Relaxed structures: C2/m Pt3Si(10-1) on Pm-3m MgAu(110)

1 cell of Pt3Si(10-1) on 3 of MgAu(110), with [101] along [1-11]; the film is strained by +1.6% and +0.3% in the plane and −0.5% along its normal. The learned potential PET-MAD placed the film on the substrate, for up to three pairs of terminations. DFT then relaxed up to 6 Å on each side of the interface, with the rest of the substrate held and the rest of the film rigid, and the same atoms of each slab alone.

The interface (15 Au, 15 Mg, 30 Pt and 10 Si atoms), relaxed in r2SCAN+rVV10:
70
Lattice="3.2533 4.6009 0 -6.5066 4.6009 0 0 0 38.4" pbc="T T F"
Mg -0.001 0 7.478
Mg -3.254 4.601 7.478
Mg -0.001 4.601 7.478
Au -1.626 2.298 7.641
Au -4.88 6.899 7.641
Au -1.626 6.899 7.641
Mg -0.002 2.301 9.837
Au -4.883 4.6 9.834
Au -1.63 4.6 9.834
Au 1.623 4.6 9.834
Mg -3.255 6.902 9.837
Mg -0.002 6.902 9.837
Mg 0 0 12.129
Au -1.627 2.3 12.129
Au 1.627 2.3 12.129
Mg -3.253 4.601 12.129
Mg 0 4.601 12.129
Au -1.627 6.901 12.129
Mg -0.05 2.327 14.277
Mg -3.175 6.891 14.314
Mg -3.216 2.348 14.507
Au -4.905 4.607 14.552
Au 1.637 4.634 14.64
Au -1.525 4.654 14.732
Au 1.628 2.304 16.315
Au -1.375 2.357 16.615
Au -1.786 6.932 16.653
Mg -3.273 4.54 16.931
Mg 0.027 0.072 17.273
Mg -0.045 4.705 17.272
Pt -3.11 2.409 18.74
Si -4.704 6.955 18.661
Pt -0.433 2.516 19.338
Pt -2.515 7.516 19.375
Pt 1.56 4.592 19.455
Pt -3.841 4.962 19.484
Pt -1.198 5.037 20.295
Si -6.071 5.07 20.478
Si -3.13 2.346 21.068
Pt -4.74 6.996 21.35
Pt -0.996 2.83 22.076
Pt -3.358 4.494 22.144
Pt 0.932 4.923 22.137
Pt -2.07 7.033 22.102
Pt -6.152 4.968 22.827
Si -1.252 4.985 23.173
Si -4.791 6.904 23.701
Pt -3.153 2.325 24.002
Pt -0.457 2.342 24.765
Pt 1.455 4.441 24.763
Pt -4.014 4.896 24.762
Pt -2.672 7.399 24.763
Pt -1.321 4.914 25.527
Si -6.193 4.92 25.867
Si -3.188 2.275 26.347
Pt -4.822 6.868 26.743
Pt -1.087 2.741 27.431
Pt -3.448 4.411 27.431
Pt 0.864 4.839 27.395
Pt -2.123 6.95 27.397
Pt -6.232 4.873 28.19
Si -1.304 4.938 28.418
Si -4.86 6.811 29.12
Pt 0.023 6.817 29.281
Pt -0.541 2.269 30.132
Pt 1.335 4.372 30.101
Pt -4.075 4.767 30.132
Pt -2.719 7.236 30.1
Pt -1.423 4.77 30.62
Si -6.26 4.831 30.952

The strained slab of C2/m Pt3Si(10-1) alone (30 Pt and 10 Si atoms), relaxed in r2SCAN+rVV10:
40
Lattice="3.2533 4.6009 0 -6.5066 4.6009 0 0 0 25.6" pbc="T T F"
Si -4.66 7.063 6.624
Pt -3.003 2.504 6.98
Pt -0.348 2.521 7.438
Pt -3.872 5.013 7.438
Pt 1.562 4.661 7.482
Pt -2.492 7.527 7.481
Pt -1.191 5.066 8.252
Si -6.053 5.091 8.461
Si -3.124 2.333 9.194
Pt -4.688 7.023 9.385
Pt -0.98 2.86 10.132
Pt -3.342 4.531 10.13
Pt 0.944 4.919 10.168
Pt -2.042 7.031 10.166
Pt -6.114 5.007 10.831
Si -1.246 4.99 11.216
Si -4.753 6.932 11.724
Pt -3.113 2.354 12.036
Pt -0.417 2.371 12.8
Pt 1.494 4.469 12.797
Pt -3.974 4.924 12.796
Pt -2.633 7.428 12.797
Pt -1.282 4.942 13.562
Si -6.154 4.949 13.901
Si -3.148 2.304 14.381
Pt -4.782 6.896 14.778
Pt 0.903 4.867 15.429
Pt -2.083 6.979 15.431
Pt -1.047 2.77 15.466
Pt -3.408 4.439 15.465
Pt -6.192 4.901 16.224
Si -1.264 4.966 16.452
Si -4.82 6.84 17.154
Pt 0.062 6.846 17.315
Pt 1.374 4.4 18.135
Pt -2.679 7.265 18.134
Pt -0.502 2.298 18.166
Pt -4.035 4.795 18.166
Pt -1.383 4.799 18.654
Si -6.22 4.859 18.986
